Relaxed structures from a DFT study of interstitial O near the interface of amorphous Al2O3 on amorphous InGaZnO4

They can include metastable forms and reference structures, such as a clean host or a free molecule. Learned potentials proposed many of the starting structures, and made any amorphous part.

A periodic cell (Al52Ga20In20O159Zn20, charge +2), relaxed in r2SCAN:
271
Lattice="11 0 0 0 11 0 0 0 25.6374" pbc="T T T"
O 7.579 9.484 0.237
O 0.29 9.916 0.237
Ga 8.296 3.756 0.295
In 2.58 3.955 0.502
Zn 6.961 0.258 0.705
Zn 3.562 0.551 0.701
O 5.706 7.179 0.66
Ga 5.693 5.297 1.087
O 8.969 5.325 1.098
In 3.582 7.514 1.089
O 1.399 7.722 1.148
In 9.419 9.096 1.057
O 5.854 3.24 1.182
In 10.959 6.145 1.188
O 3.841 5.385 1.343
O 9.099 2.706 1.619
Zn 0.011 2.894 1.644
O 3.352 9.818 1.609
O 0.408 0.971 1.742
O 3.091 2.214 1.661
Zn 1.473 9.649 1.844
O 0.933 4.477 2.2
O 5.835 0.304 2.376
O 8.787 10.627 2.449
O 9.639 7.547 2.543
Ga 5.795 2.138 2.586
O 6.391 5.555 2.882
Zn 8.442 5.824 2.952
Ga 10.366 0.305 3.087
O 4.295 7.697 3.102
Ga 2.839 2.036 3.455
Zn 8.862 2.88 3.521
O 0.396 9.732 3.5
In 4.27 9.884 3.504
O 1.038 6.716 3.731
O 7.155 2.128 3.844
O 4.591 2.706 3.908
Zn 4.959 4.715 3.969
Ga 1.327 4.874 3.997
Ga 10.725 7.99 3.982
In 7.363 10.932 4.12
O 2.916 0.375 4.184
O 9.366 4.566 4.245
Zn 2.859 7.128 4.271
In 6.034 7.329 4.291
O 1.628 3.013 4.384
O 10.106 1.478 4.48
O 6.021 9.392 4.48
O 3.194 5.201 4.606
O 7.929 6.899 5.005
Zn 1.599 10.202 5.034
O 2.95 8.841 5.132
Ga 5.709 2.435 5.505
O 8.76 10.062 5.45
O 6.152 4.26 5.556
Zn 0.142 2.945 5.686
O 10.644 8.135 5.789
O 6.573 0.9 5.938
O 0.844 4.911 5.934
In 8.312 5 5.953
O 5.06 6.832 6.132
In 2.789 4.079 6.433
In 9.761 0.545 6.454
O 4.142 2.363 6.617
In 8.65 8.249 6.581
Zn 0.28 6.546 6.744
O 0.819 10.764 6.73
In 3.87 8.298 6.933
O 9.729 2.623 7.029
Zn 2.727 0.938 7.103
O 1.504 2.536 7.206
Zn 5.675 5.379 7.316
O 4.127 10.403 7.315
O 9.391 6.305 7.397
O 1.738 7.693 7.604
In 6.335 10.815 7.653
O 7.433 4.416 7.769
O 7.031 8.816 7.793
Ga 0.804 9.302 7.883
O 8.43 0.4 8.112
O 4.031 4.53 8.098
In 8.079 2.523 8.49
O 6.076 1.855 8.648
Ga 4.409 2.683 8.565
O 10.107 9.047 8.62
In 0.233 3.037 8.82
Zn 8.509 5.505 9.015
O 3.31 1.158 9.142
O 4.182 8.316 9.052
O 5.948 6.112 9.197
Ga 3.856 10.219 9.22
O 1.935 9.763 9.352
O 10.93 1.126 9.606
O 9.395 3.79 9.629
Zn 2.244 7.621 9.565
In 6.306 8.152 9.644
O 5.679 10.371 9.81
In 9.354 10.875 9.94
O 1.724 3.876 9.993
Ga 9.984 7.883 10.119
Zn 1.628 0.506 10.156
Ga 4.645 5.248 10.171
O 8.313 7.054 10.214
O 4.555 3.381 10.384
O 0.494 6.917 10.355
Zn 6.103 1.231 10.554
O 8.057 1.44 10.577
O 3.195 6.376 10.703
Ga 2.899 2.971 11.18
O 9.766 9.346 11.292
In 1.253 5.339 11.554
O 2.202 1.38 11.745
In 9.162 2.787 11.687
O 3.4 9.315 11.812
O 5.457 5.871 11.891
Zn 7.528 6.252 11.934
Ga 4.253 7.465 11.909
O 5.912 8.447 11.95
O 10.934 3.685 12.109
O 5.242 1.188 12.254
O 8.176 4.532 12.393
Zn 5.021 10.291 12.394
O 2.862 4.225 12.515
O 10.172 1.117 12.819
Ga 0.993 1.272 13.11
Ga 9.802 8.884 13.078
O 8.31 7.7 13.203
Ga 2.283 9.033 13.264
Zn 4.396 4.92 13.356
O 3.315 7.216 13.441
O 0.56 8.213 13.394
O 0.604 5.569 13.617
Ga 5.981 2.035 13.665
O 7.837 2.2 13.748
Al 10.971 3.981 13.849
Ga 6.71 8.405 13.766
O 1.487 10.678 13.907
O 5.898 3.85 13.962
Al 7.786 4.069 14.052
O 6.292 10.169 14.061
O 1.027 2.651 14.323
Al 0.662 6.926 14.645
O 9.507 9.897 14.559
In 9.327 1.031 14.785
O 9.489 3.875 14.839
O 7.475 5.558 15.048
O 3.106 9.098 15.007
O 5.74 7.577 15.207
O 4.162 5.64 15.35
Al 3.692 7.434 15.269
O 3.182 0.814 15.411
O 5.524 1.502 15.411
O 10.224 7.21 15.6
Al 2.013 10.296 15.637
O 2.01 6.732 15.713
Al 6.267 10.911 15.668
Al 5.85 5.653 15.849
O 3.054 3.376 15.917
Al 8.663 6.465 16.046
Al 9.832 8.951 16.029
Al 1.322 2.665 16.103
Al 2.531 5.059 16.142
O 7.913 0.25 16.244
O 2.021 1.024 16.21
O 8.193 8.217 16.347
O 10.551 1.91 16.403
Al 4.608 2.71 16.424
O 0.692 4.329 16.42
O 0.48 9.634 16.367
Al 9.818 3.588 16.688
O 5.75 4.06 16.798
O 5.556 9.75 16.771
Al 6.512 8.199 16.931
O 8.098 2.788 17.223
O 8.921 5.137 17.216
O 3.972 7.698 17.277
O 6.637 6.376 17.378
Al 7.286 4.288 17.646
O 2.739 10.24 17.573
Al 7.937 1.136 17.78
Al 4.202 9.349 17.822
O 4.256 1.844 17.925
O 2.614 5.243 17.905
O 1.538 2.521 18.089
Al 0.968 9.588 18.084
Al 2.619 1.054 18.324
Al 2.783 6.913 18.356
O 10.302 3.494 18.54
Al 1.136 4.344 18.506
O 6.508 0.537 18.638
O 1.406 7.971 18.567
O 10.203 9.101 18.581
O 6.755 8.499 18.708
O 9.361 0.806 18.773
Al 10.893 1.806 18.755
O 0.918 0.201 18.866
O 0.106 5.766 18.868
Al 9.454 5.043 19.24
Al 7.205 6.785 19.151
O 7.48 4.727 19.347
Al 10.699 7.445 19.272
O 8.946 6.838 19.356
Al 5.142 1.493 19.484
O 4.546 9.366 19.609
Al 9.483 10.293 19.686
Al 6.391 9.959 19.792
O 3.348 0.888 19.973
O 3.475 6.774 19.973
O 1.848 4.26 20.297
O 5.956 6.384 20.352
O 0.46 1.895 20.509
O 5.991 2.794 20.451
O 7.996 10.179 20.525
Al 0.986 0.178 20.785
Al 6.153 4.619 20.792
Al 4.859 7.761 20.756
O 5.587 0.339 20.882
O 2.077 9.749 20.863
O 9.781 4.706 20.963
Al 2.952 5.461 21.019
O 0.131 7.46 21.001
Al 3.782 10.438 21.004
O 10.452 10.353 21.112
O 6.206 8.782 21.45
Al 1.32 3.035 21.471
O 4.371 4.561 21.617
Al 6.601 1.654 21.831
Al 0.069 5.764 21.841
Al 1.688 8.18 21.792
O 3.64 8.295 22.02
O 1.848 6.292 22.137
Al 7.589 9.618 22.154
O 8.267 2.338 22.253
O 7.185 4.855 22.305
Al 8.859 4.188 22.399
O 2.693 2.461 22.501
O 1.016 0.431 22.584
O 0.481 4.011 22.649
O 3.887 10.948 22.792
Al 4.145 3.375 22.921
Al 10.605 10.226 22.91
O 6.993 0.106 23.026
O 9.058 9.073 23.009
O 5.614 2.404 23.134
O 9.795 5.946 23.103
Al 2.484 0.869 23.334
O 0.761 8.828 23.284
O 5.024 6.44 23.581
Al 4.16 7.918 23.648
Al 6.578 5.763 23.712
Al 9.281 7.461 23.786
Al 5.363 10.837 23.78
Al 8.707 1.717 23.876
O 9.998 0.528 24.203
O 9.324 3.546 24.196
O 7.582 7.162 24.208
Al 0.109 3.949 24.339
O 5.375 9.125 24.266
O 4.062 3.485 24.69
O 2.837 8.044 24.774
O 2.165 0.554 24.995
Al 5.718 2.658 25.028
Al 1.053 8.386 25.027
O 6.693 4.607 25.095
O 7.517 1.968 25.195
O 1 5.162 25.23
Al 6.57 8.223 25.22
O 5.215 0.824 25.26
O 0.587 2.586 25.347
O 10.269 7.662 25.252
Al 0.452 0.751 25.508

A periodic cell (Al52Ga20In20O159Zn20), relaxed in r2SCAN:
271
Lattice="11 0 0 0 11 0 0 0 25.6374" pbc="T T T"
O 7.581 9.492 0.226
O 0.288 9.927 0.245
Ga 8.297 3.769 0.326
In 2.57 3.954 0.5
Zn 6.949 0.264 0.671
Zn 3.555 0.545 0.682
O 5.71 7.192 0.653
Ga 5.692 5.308 1.086
O 8.969 5.339 1.114
In 3.582 7.52 1.065
O 1.397 7.727 1.13
In 9.419 9.094 1.052
O 5.853 3.235 1.182
In 10.953 6.152 1.185
O 3.837 5.396 1.308
O 3.09 2.208 1.639
O 9.088 2.666 1.605
Zn 10.988 2.896 1.644
O 3.359 9.808 1.581
O 0.42 0.978 1.745
Zn 1.482 9.648 1.841
O 0.937 4.467 2.181
O 5.835 0.28 2.344
O 9.652 7.551 2.537
O 8.816 10.603 2.457
Ga 5.815 2.113 2.574
O 6.392 5.547 2.872
Zn 8.453 5.819 2.978
Ga 10.388 0.298 3.091
O 4.305 7.692 3.076
Ga 2.851 2.014 3.433
Zn 8.865 2.87 3.508
O 0.418 9.725 3.497
In 4.291 9.867 3.477
O 1.053 6.705 3.691
O 7.18 2.076 3.814
O 4.603 2.667 3.888
Zn 4.998 4.676 3.988
Ga 1.342 4.861 3.972
Ga 10.748 7.981 3.97
O 2.915 0.34 4.131
In 7.393 10.903 4.108
Zn 2.877 7.105 4.245
O 9.369 4.537 4.263
In 6.033 7.304 4.293
O 1.643 2.992 4.365
O 6.045 9.367 4.445
O 10.119 1.458 4.489
O 3.21 5.177 4.554
O 7.939 6.866 4.978
Zn 1.625 10.178 5.036
O 2.966 8.81 5.117
Ga 5.707 2.393 5.506
O 6.179 4.197 5.536
O 8.778 10.043 5.464
Zn 0.12 2.946 5.66
O 10.668 8.109 5.77
O 6.57 0.85 5.901
O 0.854 4.893 5.889
In 8.275 4.963 5.962
O 5.068 6.795 6.125
In 2.792 4.019 6.366
In 9.782 0.524 6.478
O 4.13 2.294 6.576
In 8.678 8.21 6.572
Zn 0.293 6.514 6.733
O 0.838 10.726 6.725
In 3.864 8.252 6.928
O 9.715 2.61 7.018
Zn 2.729 0.907 7.107
O 1.488 2.506 7.173
O 4.131 10.361 7.29
Zn 5.645 5.368 7.39
O 9.412 6.275 7.374
O 1.741 7.655 7.607
In 6.356 10.76 7.609
O 7.43 4.421 7.799
O 7.037 8.75 7.758
Ga 0.817 9.271 7.893
O 3.988 4.482 8.008
O 8.426 0.38 8.116
In 8.091 2.534 8.493
Ga 4.408 2.694 8.544
O 6.078 1.856 8.576
O 10.117 9.019 8.61
In 0.252 3.016 8.803
Zn 8.564 5.487 9.018
O 4.184 8.285 9.035
O 3.336 1.135 9.116
Ga 3.878 10.184 9.198
O 5.915 6.069 9.289
O 1.954 9.732 9.347
O 10.966 1.067 9.5
O 9.446 3.782 9.64
Zn 2.253 7.569 9.578
In 6.305 8.104 9.63
O 5.726 10.321 9.732
O 1.696 3.864 10.012
In 9.366 10.893 9.955
Zn 1.655 0.48 10.13
Ga 9.989 7.869 10.122
O 8.322 7.032 10.21
Zn 6.157 1.173 10.427
O 4.54 3.399 10.363
Ga 4.691 5.258 10.379
O 0.487 6.887 10.365
O 8.089 1.482 10.55
O 3.199 6.392 10.78
Ga 2.894 2.969 11.182
O 9.746 9.342 11.279
In 1.22 5.297 11.598
O 2.164 1.381 11.706
In 9.184 2.827 11.724
O 3.427 9.363 11.833
Zn 7.527 6.232 11.935
O 5.929 8.417 11.92
O 5.225 1.155 12.047
Ga 4.228 7.491 11.983
O 5.423 5.887 12.054
O 10.928 3.697 12.263
O 8.058 4.479 12.392
Zn 5.092 10.271 12.382
O 2.864 4.202 12.521
O 10.122 1.072 12.765
Ga 0.943 1.268 13.064
Ga 9.807 8.916 13.075
O 8.354 7.67 13.198
Ga 2.32 9.153 13.331
Ga 5.921 2.061 13.435
O 0.572 8.288 13.381
Zn 4.334 4.875 13.487
O 3.264 7.376 13.52
O 0.645 5.596 13.65
O 7.75 2.146 13.734
Ga 6.738 8.344 13.743
O 1.545 10.767 13.944
O 5.839 3.769 14.045
O 6.38 10.1 14
Al 0.042 3.999 14.052
Al 7.711 4.033 14.07
O 0.994 2.535 14.348
Al 0.666 7 14.61
O 9.514 9.925 14.558
O 4.914 1.058 14.695
In 9.288 1.05 14.772
O 9.409 3.801 14.826
O 7.43 5.565 15.051
O 3.134 9.257 15.125
O 5.752 7.61 15.225
Al 3.642 7.53 15.335
O 4.115 5.714 15.357
O 10.215 7.233 15.564
Al 6.163 10.908 15.576
O 1.962 6.818 15.748
Al 1.975 10.469 15.688
O 3.024 3.453 15.879
Al 5.813 5.776 15.879
O 5.372 1.535 16.029
Al 8.648 6.494 16.02
Al 9.86 8.976 16.019
Al 1.372 2.535 16.105
O 0.62 4.289 16.102
Al 2.384 5.096 16.094
O 7.804 0.294 16.186
O 8.223 8.26 16.34
O 2.25 1.034 16.368
O 0.475 9.679 16.389
O 10.509 1.885 16.461
Al 4.484 2.97 16.674
Al 9.795 3.587 16.659
O 5.533 9.754 16.758
O 5.7 4.232 16.888
Al 6.564 8.28 16.937
O 8.027 2.817 17.203
O 8.913 5.163 17.183
O 3.953 7.678 17.301
O 6.673 6.472 17.385
Al 7.289 4.342 17.64
Al 7.83 1.155 17.741
O 2.729 10.184 17.727
Al 4.2 9.332 17.838
O 2.495 5.239 17.868
O 1.475 2.61 18.085
Al 0.975 9.597 18.11
Al 2.58 1.09 18.221
O 4.155 2.168 18.178
Al 2.735 6.899 18.355
O 10.257 3.527 18.508
O 1.365 7.955 18.579
O 10.192 9.115 18.609
O 6.408 0.58 18.652
O 9.27 0.826 18.733
Al 10.831 1.813 18.659
Al 1.126 4.329 18.656
O 6.778 8.574 18.718
O 0.845 0.236 18.838
O 0.092 5.761 18.904
Al 7.208 6.848 19.15
Al 9.436 5.06 19.243
O 7.478 4.746 19.347
Al 10.684 7.455 19.298
O 8.935 6.853 19.358
Al 5.069 1.548 19.568
O 4.553 9.351 19.635
Al 9.457 10.335 19.668
Al 6.363 10.021 19.805
O 3.269 0.846 19.971
O 3.464 6.755 19.965
O 5.958 6.412 20.341
O 1.861 4.269 20.36
O 0.418 1.942 20.464
O 5.999 2.821 20.506
O 7.972 10.239 20.533
Al 0.974 0.225 20.725
Al 4.855 7.779 20.746
Al 6.166 4.645 20.793
O 2.011 9.735 20.846
O 5.552 0.369 20.919
O 9.772 4.716 20.967
O 0.089 7.474 21.028
Al 3.714 10.406 20.993
Al 2.95 5.488 21.07
O 10.424 10.419 21.099
Al 1.292 3.014 21.488
O 6.209 8.79 21.468
O 4.381 4.591 21.641
Al 6.609 1.671 21.848
Al 0.06 5.786 21.835
Al 1.636 8.18 21.784
O 3.627 8.319 21.999
Al 7.589 9.638 22.149
O 1.839 6.31 22.172
O 8.271 2.359 22.274
O 7.189 4.879 22.313
Al 8.867 4.211 22.412
O 1.009 0.487 22.54
O 2.696 2.479 22.506
O 0.454 4.003 22.658
O 3.855 10.934 22.787
Al 4.149 3.388 22.924
Al 10.606 10.266 22.879
O 6.989 0.119 23.032
O 9.059 9.095 22.999
O 5.611 2.409 23.148
O 9.79 5.949 23.113
Al 2.473 0.881 23.318
O 0.756 8.875 23.284
O 5.025 6.471 23.581
Al 4.149 7.944 23.628
Al 6.574 5.781 23.718
Al 9.281 7.479 23.77
Al 5.347 10.85 23.754
Al 8.714 1.742 23.892
O 10.007 0.549 24.201
O 9.317 3.56 24.223
O 7.582 7.181 24.2
Al 0.1 3.961 24.348
O 5.365 9.143 24.263
O 4.061 3.498 24.692
O 2.829 8.064 24.757
O 2.151 0.556 24.977
Al 5.713 2.662 25.032
Al 1.046 8.407 25.017
O 6.691 4.624 25.102
O 5.199 0.828 25.242
O 7.505 1.968 25.192
O 0.996 5.174 25.229
O 10.268 7.677 25.238
Al 6.563 8.238 25.209
O 0.591 2.596 25.351
Al 0.449 0.76 25.513

A periodic cell (Al52Ga20In20O159Zn20, charge +1, net moment 1 μB), relaxed in r2SCAN:
271
Lattice="11 0 0 0 11 0 0 0 25.6374" pbc="T T T"
O 7.583 9.503 0.239
Ga 8.284 3.756 0.341
O 0.277 9.935 0.254
In 2.569 3.962 0.525
Zn 6.926 0.268 0.674
Zn 3.555 0.548 0.689
O 5.703 7.199 0.66
Ga 5.695 5.315 1.1
O 8.978 5.329 1.097
In 3.577 7.526 1.09
O 1.393 7.733 1.134
In 9.416 9.103 1.092
O 5.869 3.233 1.192
In 10.957 6.152 1.174
O 3.842 5.4 1.334
O 3.096 2.208 1.646
O 9.067 2.657 1.628
O 3.361 9.811 1.589
Zn 10.971 2.897 1.665
O 0.408 0.978 1.77
Zn 1.484 9.656 1.845
O 0.935 4.47 2.182
O 5.823 0.291 2.334
O 9.67 7.531 2.544
O 8.829 10.578 2.54
Ga 5.821 2.111 2.587
O 6.412 5.561 2.879
Zn 8.466 5.801 2.961
Ga 10.405 0.3 3.145
O 4.336 7.708 3.094
Ga 2.872 2.018 3.443
Zn 8.87 2.844 3.542
O 0.437 9.717 3.506
In 4.325 9.885 3.475
O 1.105 6.708 3.7
O 7.167 2.068 3.858
O 4.619 2.682 3.903
Zn 5.013 4.694 3.991
Ga 1.36 4.863 3.973
Ga 10.78 7.961 3.97
O 2.948 0.352 4.157
In 7.449 10.922 4.217
O 9.363 4.536 4.253
Zn 2.921 7.117 4.291
In 6.077 7.337 4.301
O 1.649 2.994 4.353
O 10.109 1.448 4.549
O 6.076 9.402 4.463
O 3.227 5.178 4.578
O 7.964 6.903 5.027
Zn 1.649 10.168 5.025
O 3.016 8.832 5.145
Ga 5.747 2.405 5.515
Zn 0.135 2.904 5.649
O 6.187 4.222 5.551
O 8.811 10.082 5.604
O 10.708 8.102 5.765
O 0.856 4.875 5.891
O 6.648 0.906 6.013
In 8.303 4.987 5.961
O 5.078 6.802 6.109
In 2.806 4.038 6.377
O 4.15 2.324 6.582
In 8.735 8.23 6.647
In 9.828 0.508 6.673
Zn 0.323 6.508 6.725
O 0.904 10.729 6.731
In 3.935 8.28 6.949
Zn 2.76 0.888 7.081
O 9.746 2.61 7.074
O 1.526 2.514 7.169
Zn 5.667 5.35 7.329
O 9.442 6.252 7.379
O 4.198 10.373 7.353
O 1.811 7.626 7.59
In 6.397 10.813 7.732
O 7.458 4.399 7.795
O 7.034 8.793 7.798
Ga 0.853 9.232 7.844
O 3.999 4.495 8.077
O 8.453 0.388 8.327
In 8.08 2.541 8.527
Ga 4.379 2.673 8.536
O 10.145 8.9 8.463
O 6.049 1.871 8.632
In 0.262 3.04 8.76
Zn 8.559 5.495 9
O 3.315 1.143 9.107
O 4.217 8.284 9.079
O 5.935 6.079 9.207
O 1.949 9.718 9.333
Ga 3.873 10.174 9.251
O 10.954 1.063 9.383
Zn 2.235 7.563 9.563
In 6.331 8.103 9.631
O 9.5 3.835 9.673
O 5.667 10.391 9.911
Zn 1.637 0.512 10.041
O 1.66 3.889 10.047
Ga 9.978 7.881 10.021
Ga 4.646 5.248 10.19
O 8.309 7.032 10.193
In 9.365 0.129 10.31
O 4.517 3.374 10.398
O 0.466 6.886 10.358
Zn 6.021 1.371 10.543
O 7.951 1.709 10.612
O 3.18 6.348 10.737
Ga 2.862 2.998 11.209
O 9.694 9.293 11.217
In 1.181 5.307 11.596
O 2.166 1.379 11.67
In 9.216 2.963 11.675
O 3.419 9.335 11.74
O 5.455 5.88 11.915
Zn 7.527 6.273 11.919
Ga 4.231 7.471 11.903
O 5.923 8.419 11.963
Zn 5.109 10.274 12.197
O 10.032 0.875 12.305
O 5.247 1.176 12.269
O 0.105 3.409 12.373
O 8.246 4.605 12.482
O 2.83 4.232 12.582
Ga 0.784 1.249 12.857
Ga 9.79 8.864 13.003
O 8.315 7.684 13.22
Ga 2.303 9.142 13.225
Zn 4.476 4.853 13.302
O 0.557 8.263 13.326
O 3.275 7.369 13.445
O 0.325 5.585 13.526
Ga 6.023 1.971 13.67
O 7.895 2.197 13.771
Ga 6.705 8.391 13.759
O 1.492 10.762 13.791
O 5.934 3.777 14.003
Al 0 3.924 14.112
Al 7.775 4.087 14.096
O 6.38 10.162 14.051
O 0.227 2.029 14.456
O 3.068 2.602 14.493
Al 0.608 6.952 14.521
O 9.496 9.893 14.497
In 9.331 0.97 14.676
O 9.405 3.913 15.019
O 3.071 9.253 15.047
O 7.423 5.604 15.054
O 5.716 7.601 15.225
O 4.118 5.678 15.277
Al 3.615 7.528 15.256
O 5.531 1.395 15.409
Al 1.896 10.468 15.54
O 3.447 3.329 15.574
O 1.946 6.735 15.598
O 10.228 7.235 15.577
O 1.005 4.076 15.664
Al 6.313 10.837 15.667
Al 5.798 5.757 15.835
Al 2.493 5.052 15.947
Al 8.681 6.463 15.996
Al 9.818 8.973 16.001
Al 0.988 2.325 16.128
O 2.149 1.048 16.246
O 7.939 0.262 16.264
O 8.191 8.21 16.342
O 0.422 9.735 16.335
Al 4.897 2.666 16.443
O 10.336 1.896 16.724
Al 9.479 3.493 16.82
O 5.711 4.172 16.8
O 5.544 9.722 16.781
Al 6.53 8.205 16.964
O 8.841 5.174 17.249
O 3.89 7.675 17.229
O 7.866 2.832 17.366
O 6.574 6.399 17.434
O 2.72 10.229 17.649
Al 7.173 4.456 17.728
O 2.477 5.184 17.727
Al 7.878 1.124 17.822
Al 4.156 9.321 17.807
O 4.275 1.971 17.899
O 1.474 2.627 18.003
Al 2.597 1.091 18.121
Al 0.964 9.634 18.051
Al 2.693 6.861 18.283
O 10.251 3.57 18.532
O 1.362 7.98 18.49
O 6.429 0.525 18.625
O 10.189 9.139 18.577
Al 10.809 1.825 18.704
Al 1.15 4.326 18.663
O 6.76 8.528 18.729
O 0.852 0.259 18.815
O 9.259 0.852 18.872
O 0.123 5.782 18.858
Al 7.201 6.839 19.224
Al 9.45 5.108 19.263
Al 10.707 7.483 19.269
O 7.455 4.811 19.419
O 8.948 6.882 19.363
Al 5.091 1.538 19.477
O 4.518 9.357 19.601
Al 9.449 10.304 19.697
Al 6.347 9.98 19.807
O 3.314 0.933 19.857
O 3.421 6.73 19.896
O 1.884 4.254 20.332
O 5.972 2.829 20.446
O 5.911 6.426 20.381
O 0.438 1.957 20.454
O 7.958 10.183 20.532
Al 0.956 0.227 20.725
Al 4.796 7.791 20.73
Al 6.125 4.657 20.839
O 2.056 9.791 20.838
O 5.532 0.379 20.867
Al 3.739 10.517 20.932
O 9.783 4.746 20.971
O 0.125 7.501 20.992
Al 2.938 5.501 21.065
O 10.434 10.395 21.103
O 6.152 8.813 21.45
Al 1.296 3.026 21.499
O 4.36 4.596 21.644
Al 6.584 1.683 21.832
Al 1.654 8.207 21.788
Al 0.053 5.82 21.853
O 3.583 8.236 22.005
O 1.819 6.297 22.167
Al 7.553 9.627 22.159
O 8.255 2.366 22.258
O 7.181 4.887 22.326
Al 8.864 4.227 22.415
O 0.993 0.507 22.533
O 2.693 2.479 22.506
O 0.445 4.008 22.657
O 3.848 10.946 22.751
Al 4.131 3.404 22.943
Al 10.593 10.273 22.894
O 6.947 0.122 22.997
O 9.037 9.102 23
O 5.603 2.441 23.129
O 9.775 5.979 23.107
Al 2.461 0.877 23.32
O 0.755 8.887 23.282
O 5.009 6.441 23.605
Al 4.137 7.913 23.639
Al 6.569 5.782 23.742
Al 5.324 10.839 23.747
Al 9.264 7.496 23.792
Al 8.714 1.76 23.882
O 9.995 0.554 24.195
O 9.314 3.567 24.21
O 7.566 7.193 24.208
O 5.358 9.133 24.248
Al 0.102 3.95 24.354
O 4.053 3.497 24.707
O 2.823 8.068 24.767
O 2.143 0.552 24.978
Al 5.71 2.667 25.033
Al 1.041 8.417 25.026
O 6.689 4.623 25.115
O 5.186 0.832 25.222
O 7.5 1.97 25.18
O 1.001 5.168 25.222
O 10.261 7.691 25.247
Al 6.556 8.251 25.225
O 0.572 2.59 25.366
Al 0.442 0.761 25.533
